Relaxed structures: Fm-3m ZrB12(100) on P63/mmc Ti2AlC(0001)

3 cells of ZrB12(100) on 10 of Ti2AlC(0001), with [011] along [1-100]; the film is strained by +1.2% and −2.6% in the plane and +0.5% along its normal. The learned potential PET-MAD placed the film on the substrate, for up to three pairs of terminations. DFT then relaxed up to 6 Å on each side of the interface, with the rest of the substrate held and the rest of the film rigid, and the same atoms of each slab alone.

The interface (20 Al, 108 B, 20 C, 40 Ti and 9 Zr atoms), relaxed in r2SCAN+rVV10:
197
Lattice="0 5.2862 0 -15.26 0 0 0 0 36" pbc="T T F"
Al -15.254 1.76 6.519
Al -12.202 1.76 6.519
Al -9.15 1.76 6.519
Al -6.098 1.76 6.519
Al -3.046 1.76 6.519
Al -13.728 4.403 6.519
Al -10.676 4.403 6.519
Al -7.624 4.403 6.519
Al -4.572 4.403 6.519
Al -1.52 4.403 6.519
Ti -13.733 0.881 8.752
Ti -10.681 0.881 8.752
Ti -7.629 0.881 8.752
Ti -4.577 0.881 8.752
Ti -1.525 0.881 8.752
Ti -12.207 3.524 8.752
Ti -9.155 3.524 8.752
Ti -6.103 3.524 8.752
Ti -3.051 3.524 8.752
Ti 0.001 3.524 8.752
C -13.733 2.642 9.915
C -10.681 2.642 9.915
C -7.629 2.642 9.915
C -4.577 2.642 9.915
C -1.525 2.642 9.915
C -12.207 5.285 9.915
C -9.155 5.285 9.915
C -6.103 5.285 9.915
C -3.051 5.285 9.915
C 0.001 5.285 9.915
Ti -12.207 1.762 11.062
Ti -9.155 1.762 11.062
Ti -6.103 1.762 11.062
Ti -3.051 1.762 11.062
Ti 0.001 1.762 11.062
Ti -13.733 4.405 11.062
Ti -10.681 4.405 11.062
Ti -7.629 4.405 11.062
Ti -4.577 4.405 11.062
Ti -1.525 4.405 11.062
Al -13.734 0.881 13.31
Al -10.682 0.881 13.31
Al -7.63 0.881 13.31
Al -4.578 0.881 13.31
Al -1.526 0.881 13.31
Al -12.208 3.524 13.31
Al -9.156 3.524 13.31
Al -6.104 3.524 13.31
Al -3.052 3.524 13.31
Al 0 3.524 13.31
Ti -9.162 1.763 15.544
Ti -6.082 1.789 15.543
Ti -7.623 4.386 15.501
Ti -15.242 1.798 15.636
Ti -12.181 1.798 15.601
Ti -3.101 1.792 15.585
Ti -13.729 4.405 15.6
Ti -10.678 4.361 15.585
Ti -4.585 4.377 15.588
Ti -1.524 4.389 15.611
C -9.149 5.239 16.607
C -6.101 5.267 16.641
C -3.117 5.269 16.65
C -7.629 2.685 16.652
C -1.53 2.674 16.72
C -12.144 5.276 16.672
C -0.002 0.007 16.756
C -10.654 2.634 16.787
C -13.734 2.704 16.806
C -4.607 2.668 16.81
Ti -7.624 0.873 17.692
Ti -13.605 0.88 17.811
Ti -1.645 0.869 17.769
Ti -10.582 0.852 17.884
Ti -4.689 0.901 17.899
Ti -9.098 3.49 17.907
Ti -6.182 3.532 17.949
Ti -12.206 3.542 18.022
Ti -3.038 3.468 17.997
Ti -15.25 3.576 18.087
B -6.557 1.824 19.405
B -8.582 5.096 19.428
B -11.847 1.78 19.471
B -13.761 4.955 19.542
B -3.417 5.161 19.457
B -1.394 1.888 19.588
B -12.108 0.146 19.691
B -6.915 0.2 19.734
B -8.246 1.455 19.742
B -3.072 1.491 19.66
B -1.804 0.162 19.849
B -13.399 1.358 19.945
B -10.867 2.753 20.516
B -5.717 2.792 20.522
B -9.45 4.122 20.522
B -4.328 4.146 20.516
B -4.017 2.462 20.725
B -0.614 2.782 20.709
B -14.56 4.076 20.686
B -11.148 4.45 20.717
B -9.159 2.433 20.773
B -6.027 4.475 20.762
B -0.952 4.477 20.931
B -14.222 2.384 21
B -10.185 1.654 21.966
B -5.036 1.683 21.954
B -6.76 3.432 21.972
B -11.835 3.467 22.001
B -8.423 3.491 21.974
B -3.344 3.465 22.003
B -10.123 5.218 21.954
B -4.989 5.247 21.963
B -0.024 1.628 22.09
B -1.699 3.41 22.06
B -13.481 3.529 22.058
B -15.168 5.221 22.072
Zr -12.645 0.772 22.224
Zr -7.59 0.812 22.176
Zr -2.5 0.842 22.201
B -11.022 2.535 23.234
B -5.942 2.536 23.221
B -9.269 2.558 23.249
B -9.241 4.364 23.239
B -4.164 4.369 23.246
B -0.845 2.547 23.296
B -14.34 2.551 23.26
B -4.203 2.575 23.285
B -14.346 4.336 23.313
B -10.971 4.334 23.288
B -5.907 4.349 23.258
B -0.828 4.329 23.298
B -13.544 1.696 24.476
B -11.806 1.704 24.478
B -8.458 1.696 24.476
B -6.719 1.704 24.478
B -3.371 1.696 24.476
B -1.632 1.704 24.478
B -13.55 5.199 24.48
B -11.811 5.206 24.479
B -8.464 5.199 24.48
B -6.724 5.206 24.479
B -3.377 5.199 24.48
B -1.638 5.206 24.479
B -10.971 0.829 25.744
B -5.885 0.829 25.744
B -0.798 0.829 25.744
B -14.409 0.851 25.73
B -9.323 0.851 25.73
B -4.236 0.851 25.73
Zr -15.219 3.447 25.747
Zr -10.133 3.447 25.747
Zr -5.046 3.447 25.747
B -12.653 4.281 25.722
B -7.566 4.281 25.722
B -2.48 4.281 25.722
B -12.673 2.574 25.755
B -7.586 2.574 25.755
B -2.5 2.574 25.755
B -13.565 5.179 26.922
B -8.479 5.179 26.922
B -3.392 5.179 26.922
B -13.567 1.692 27.037
B -11.815 1.68 27.045
B -8.48 1.692 27.037
B -6.729 1.68 27.045
B -3.394 1.692 27.037
B -1.642 1.68 27.045
B -11.812 5.172 26.986
B -6.726 5.172 26.986
B -1.639 5.172 26.986
B -14.395 4.294 28.085
B -9.308 4.294 28.085
B -4.222 4.294 28.085
B -11.036 4.325 28.262
B -5.95 4.325 28.262
B -0.863 4.325 28.262
B -14.32 2.517 28.352
B -11.102 2.458 28.398
B -9.234 2.517 28.352
B -6.016 2.458 28.398
B -4.147 2.517 28.352
B -0.929 2.458 28.398
Zr -12.683 0.713 29.125
Zr -7.596 0.713 29.125
Zr -2.51 0.713 29.125
B -15.176 1.346 29.268
B -10.09 1.346 29.268
B -5.003 1.346 29.268
B -12.053 3.551 29.383
B -6.967 3.551 29.383
B -1.88 3.551 29.383
B -15.029 4.977 29.548
B -9.943 4.977 29.548
B -4.856 4.977 29.548
B -13.705 3.746 29.568
B -8.619 3.746 29.568
B -3.532 3.746 29.568

The strained slab of Fm-3m ZrB12(100) alone (108 B and 9 Zr atoms), relaxed in r2SCAN+rVV10:
117
Lattice="0 5.2862 0 -15.26 0 0 0 0 23.04" pbc="T T F"
B -13.291 0.232 6.596
B -8.204 0.232 6.596
B -3.118 0.232 6.596
B -12.082 1.379 6.628
B -6.995 1.379 6.628
B -1.909 1.379 6.628
B -13.656 1.797 6.621
B -8.569 1.797 6.621
B -3.482 1.797 6.621
B -11.726 5.092 6.625
B -6.639 5.092 6.625
B -1.552 5.092 6.625
B -14.572 2.8 7.471
B -9.486 2.8 7.471
B -4.399 2.8 7.471
B -10.795 4.101 7.472
B -5.708 4.101 7.472
B -0.622 4.101 7.472
B -11.155 2.412 7.639
B -6.068 2.412 7.639
B -0.981 2.412 7.639
B -14.213 4.485 7.622
B -9.126 4.485 7.622
B -4.039 4.485 7.622
B -15.207 1.666 8.868
B -10.12 1.666 8.868
B -5.034 1.666 8.868
B -13.513 3.453 8.873
B -11.855 3.466 8.874
B -8.427 3.453 8.873
B -6.769 3.466 8.874
B -3.34 3.453 8.873
B -1.682 3.466 8.874
B -15.223 5.232 8.868
B -10.136 5.232 8.868
B -5.049 5.232 8.868
Zr -12.673 0.821 9.158
Zr -7.586 0.821 9.158
Zr -2.5 0.821 9.158
B -14.327 2.539 10.124
B -9.24 2.539 10.124
B -4.154 2.539 10.124
B -11.031 4.37 10.125
B -5.944 4.37 10.125
B -0.858 4.37 10.125
B -10.985 2.578 10.168
B -5.899 2.578 10.168
B -0.812 2.578 10.168
B -14.382 4.32 10.187
B -9.295 4.32 10.187
B -4.209 4.321 10.187
B -13.546 1.698 11.354
B -11.807 1.706 11.355
B -8.459 1.698 11.354
B -6.721 1.706 11.355
B -3.373 1.698 11.354
B -1.634 1.706 11.355
B -13.552 5.201 11.357
B -11.813 5.208 11.356
B -8.465 5.201 11.357
B -6.726 5.208 11.356
B -3.379 5.201 11.357
B -1.639 5.208 11.356
B -10.973 0.831 12.622
B -5.886 0.831 12.622
B -0.799 0.831 12.622
B -14.411 0.853 12.607
B -9.324 0.853 12.607
B -4.238 0.853 12.607
B -12.675 2.576 12.632
B -7.588 2.576 12.632
B -2.501 2.576 12.632
Zr -15.221 3.449 12.624
Zr -10.134 3.449 12.624
Zr -5.048 3.449 12.624
B -12.655 4.283 12.599
B -7.568 4.283 12.599
B -2.481 4.283 12.599
B -13.567 5.181 13.799
B -8.48 5.181 13.799
B -3.393 5.181 13.799
B -13.568 1.694 13.914
B -11.817 1.683 13.922
B -8.482 1.694 13.914
B -6.73 1.683 13.922
B -3.395 1.694 13.914
B -1.644 1.683 13.922
B -11.814 5.174 13.863
B -6.727 5.174 13.863
B -1.641 5.174 13.863
B -14.397 4.296 14.963
B -9.31 4.296 14.963
B -4.223 4.296 14.963
B -11.038 4.328 15.139
B -5.951 4.328 15.139
B -0.865 4.328 15.139
B -14.322 2.52 15.229
B -9.236 2.52 15.229
B -4.149 2.52 15.229
B -11.104 2.46 15.275
B -6.017 2.46 15.275
B -0.931 2.46 15.275
Zr -12.684 0.716 16.003
Zr -7.598 0.716 16.003
Zr -2.511 0.716 16.003
B -15.178 1.349 16.145
B -10.091 1.349 16.145
B -5.005 1.349 16.145
B -12.055 3.553 16.26
B -6.968 3.553 16.26
B -1.882 3.553 16.26
B -13.707 3.748 16.445
B -8.62 3.748 16.445
B -3.534 3.748 16.445
B -15.031 4.979 16.426
B -9.944 4.979 16.426
B -4.858 4.979 16.426

The interface (20 Al, 108 B, 20 C, 40 Ti and 9 Zr atoms), relaxed in r2SCAN+rVV10:
197
Lattice="0 5.2862 0 -15.26 0 0 0 0 38.4" pbc="T T F"
Al -15.254 1.76 7.635
Al -12.202 1.76 7.635
Al -9.15 1.76 7.635
Al -6.098 1.76 7.635
Al -3.046 1.76 7.635
Al -13.728 4.403 7.635
Al -10.676 4.403 7.635
Al -7.624 4.403 7.635
Al -4.572 4.403 7.635
Al -1.52 4.403 7.635
Ti -13.733 0.881 9.867
Ti -10.681 0.881 9.867
Ti -7.629 0.881 9.867
Ti -4.577 0.881 9.867
Ti -1.525 0.881 9.867
Ti -12.207 3.524 9.867
Ti -9.155 3.524 9.867
Ti -6.103 3.524 9.867
Ti -3.051 3.524 9.867
Ti 0.001 3.524 9.867
C -13.733 2.642 11.031
C -10.681 2.642 11.031
C -7.629 2.642 11.031
C -4.577 2.642 11.031
C -1.525 2.642 11.031
C -12.207 5.285 11.031
C -9.155 5.285 11.031
C -6.103 5.285 11.031
C -3.051 5.285 11.031
C 0.001 5.285 11.031
Ti -12.207 1.762 12.177
Ti -9.155 1.762 12.177
Ti -6.103 1.762 12.177
Ti -3.051 1.762 12.177
Ti 0.001 1.762 12.177
Ti -13.733 4.405 12.177
Ti -10.681 4.405 12.177
Ti -7.629 4.405 12.177
Ti -4.577 4.405 12.177
Ti -1.525 4.405 12.177
Al -13.734 0.881 14.426
Al -10.682 0.881 14.426
Al -7.63 0.881 14.426
Al -4.578 0.881 14.426
Al -1.526 0.881 14.426
Al -12.208 3.524 14.426
Al -9.156 3.524 14.426
Al -6.104 3.524 14.426
Al -3.052 3.524 14.426
Al 0 3.524 14.426
Ti -6.109 1.734 16.701
Ti -3.047 1.733 16.704
Ti -12.209 1.801 16.715
Ti -9.157 1.788 16.704
Ti 0.001 1.787 16.711
Ti -13.712 4.438 16.706
Ti -10.703 4.44 16.704
Ti -7.617 4.4 16.683
Ti -4.579 4.374 16.688
Ti -1.538 4.399 16.686
C -15.238 0.035 17.795
C -9.175 0.039 17.792
C -7.639 2.629 17.832
C -4.577 2.607 17.832
C -1.518 2.626 17.836
C -13.74 2.676 17.842
C -10.675 2.678 17.839
C -6.112 5.261 17.828
C -3.048 5.259 17.827
C -12.207 0.053 17.872
Ti -9.129 3.629 18.95
Ti -4.582 0.828 19.004
Ti -6.119 3.472 18.973
Ti -3.037 3.474 18.974
Ti -0.026 3.628 18.954
Ti -7.644 0.821 19.058
Ti -1.515 0.809 19.064
Ti -13.725 0.921 19.067
Ti -10.682 0.924 19.058
Ti -12.207 3.52 19.06
B -12.193 1.846 20.856
B -7.002 2.017 20.936
B -2.121 2.026 20.942
B -13.727 4.742 20.874
B -10.655 4.74 20.876
B -8.831 4.999 20.929
B -0.287 5.015 20.928
B -7.194 3.766 21.002
B -1.942 3.781 20.993
B -5.446 5.046 20.957
B -3.664 5.058 20.956
B -12.188 3.586 21.215
Zr -14.727 2.606 21.457
Zr -9.657 2.597 21.456
Zr -4.557 2.713 21.481
B -13.105 0.833 22.017
B -11.284 0.83 22.023
B -8.005 0.951 22.044
B -1.12 0.953 22.063
B -6.214 0.957 22.188
B -2.913 0.969 22.186
B -13.074 4.365 22.428
B -11.304 4.359 22.425
B -7.998 4.416 22.363
B -1.115 4.411 22.353
B -6.235 4.461 22.361
B -2.878 4.473 22.368
B -13.86 1.644 23.439
B -10.52 1.645 23.434
B -8.756 1.691 23.468
B -5.437 1.712 23.506
B -3.685 1.715 23.513
B -0.363 1.694 23.467
B -13.863 3.478 23.605
B -10.517 3.478 23.608
B -8.759 3.513 23.578
B -5.444 3.535 23.575
B -3.673 3.539 23.57
B -0.363 3.514 23.581
Zr -2.03 5.253 24.738
B -14.739 0.805 24.763
B -9.65 0.804 24.762
B -4.563 0.818 24.795
B -13.017 2.488 24.782
B -11.361 2.485 24.785
B -7.927 2.539 24.792
B -1.194 2.539 24.795
B -6.279 2.563 24.799
B -2.841 2.571 24.799
B -14.75 4.386 24.833
B -9.633 4.385 24.834
B -4.557 4.402 24.831
Zr -7.086 5.247 24.768
Zr -12.192 5.181 24.912
B -13.863 1.677 26.071
B -10.516 1.681 26.073
B -8.777 1.677 26.071
B -5.429 1.681 26.073
B -3.69 1.677 26.071
B -0.342 1.681 26.073
B -13.865 3.464 26.075
B -10.517 3.467 26.074
B -8.779 3.464 26.075
B -5.431 3.467 26.074
B -3.692 3.464 26.075
B -0.344 3.467 26.074
B -13.043 0.805 27.272
B -11.305 0.836 27.294
B -7.956 0.805 27.272
B -6.218 0.836 27.294
B -2.87 0.805 27.272
B -1.132 0.836 27.294
B -13.073 4.311 27.291
B -11.334 4.338 27.277
B -7.986 4.311 27.291
B -6.247 4.338 27.277
B -2.899 4.311 27.291
B -1.161 4.338 27.277
Zr -14.733 2.57 28.318
Zr -9.646 2.57 28.318
Zr -4.559 2.57 28.318
B -12.172 1.71 28.558
B -7.085 1.71 28.558
B -1.999 1.71 28.558
B -12.217 3.436 28.559
B -7.13 3.436 28.559
B -2.044 3.436 28.559
B -13.9 5.188 28.558
B -10.475 5.243 28.558
B -8.813 5.188 28.558
B -5.389 5.243 28.558
B -3.727 5.188 28.558
B -0.302 5.243 28.558
B -13.205 0.969 29.781
B -8.118 0.969 29.781
B -3.032 0.969 29.781
B -11.173 4.176 29.774
B -6.086 4.176 29.774
B -1 4.176 29.774
B -11.539 0.577 29.972
B -6.452 0.577 29.972
B -1.365 0.577 29.972
B -12.837 4.571 29.973
B -7.75 4.571 29.973
B -2.663 4.571 29.973
B -10.611 1.56 30.834
B -5.524 1.56 30.834
B -0.438 1.56 30.834
B -14.129 2.003 30.774
B -9.042 2.003 30.774
B -3.955 2.003 30.774
B -10.251 3.145 30.764
B -5.164 3.145 30.764
B -0.078 3.145 30.764
B -13.761 3.587 30.833
B -8.674 3.587 30.833
B -3.588 3.587 30.833

The strained slab of Fm-3m ZrB12(100) alone (108 B and 9 Zr atoms), relaxed in r2SCAN+rVV10:
117
Lattice="0 5.2862 0 -15.26 0 0 0 0 23.04" pbc="T T F"
B -13.687 0.215 6.587
B -8.6 0.215 6.587
B -3.513 0.215 6.587
B -12.376 1.492 6.614
B -7.289 1.492 6.614
B -2.203 1.492 6.614
B -10.248 0.036 6.815
B -5.162 0.036 6.815
B -0.075 0.036 6.815
B -12.238 3.174 6.858
B -7.152 3.174 6.858
B -2.065 3.174 6.858
Zr -14.695 2.506 7.014
Zr -9.608 2.506 7.014
Zr -4.521 2.506 7.014
B -11.215 4.229 7.75
B -6.128 4.229 7.75
B -1.042 4.229 7.75
B -13.063 4.302 7.816
B -7.976 4.302 7.816
B -2.89 4.302 7.816
B -11.286 0.826 7.888
B -6.199 0.826 7.888
B -1.112 0.826 7.888
B -13 0.768 8.069
B -7.913 0.768 8.069
B -2.827 0.768 8.069
B -13.845 3.485 9.116
B -10.508 3.478 9.113
B -8.759 3.485 9.116
B -5.422 3.478 9.113
B -3.672 3.485 9.115
B -0.335 3.478 9.113
B -13.841 1.677 9.212
B -10.511 1.68 9.15
B -8.754 1.677 9.212
B -5.424 1.68 9.151
B -3.668 1.677 9.212
B -0.338 1.68 9.151
B -14.76 0.79 10.431
B -9.673 0.79 10.431
B -4.586 0.79 10.431
B -13.005 2.644 10.419
B -11.353 2.621 10.401
B -7.919 2.644 10.419
B -6.266 2.621 10.401
B -2.832 2.644 10.419
B -1.18 2.621 10.401
B -14.741 4.37 10.397
B -9.654 4.37 10.397
B -4.567 4.37 10.397
Zr -12.196 5.261 10.514
Zr -7.11 5.26 10.514
Zr -2.023 5.261 10.514
B -13.863 1.708 11.685
B -10.516 1.711 11.688
B -8.777 1.708 11.685
B -5.429 1.711 11.688
B -3.69 1.708 11.685
B -0.342 1.711 11.688
B -13.865 3.494 11.69
B -10.517 3.497 11.689
B -8.779 3.494 11.69
B -5.431 3.497 11.689
B -3.692 3.494 11.69
B -0.344 3.497 11.689
B -13.043 0.836 12.886
B -7.956 0.836 12.886
B -2.87 0.836 12.886
B -11.305 0.867 12.908
B -6.218 0.867 12.908
B -1.132 0.867 12.908
B -13.073 4.341 12.906
B -7.986 4.341 12.906
B -2.899 4.341 12.906
B -11.334 4.369 12.891
B -6.247 4.369 12.891
B -1.161 4.369 12.891
Zr -14.733 2.601 13.933
Zr -9.646 2.601 13.933
Zr -4.559 2.601 13.933
B -12.172 1.74 14.173
B -7.085 1.74 14.173
B -1.999 1.74 14.173
B -12.217 3.467 14.174
B -7.13 3.467 14.174
B -2.044 3.467 14.174
B -13.9 5.219 14.172
B -8.813 5.219 14.172
B -3.727 5.219 14.172
B -10.475 5.274 14.173
B -5.389 5.274 14.173
B -0.302 5.274 14.173
B -13.205 0.999 15.395
B -8.118 0.999 15.395
B -3.032 0.999 15.395
B -11.173 4.207 15.389
B -6.086 4.207 15.389
B -1 4.207 15.389
B -11.539 0.608 15.587
B -6.452 0.608 15.587
B -1.365 0.608 15.587
B -12.837 4.602 15.588
B -7.75 4.602 15.588
B -2.663 4.602 15.588
B -10.611 1.59 16.448
B -5.524 1.59 16.448
B -0.438 1.59 16.448
B -14.129 2.034 16.388
B -9.042 2.034 16.388
B -3.955 2.034 16.388
B -10.251 3.175 16.378
B -5.164 3.175 16.378
B -0.078 3.175 16.378
B -13.761 3.617 16.448
B -8.674 3.617 16.448
B -3.588 3.617 16.448
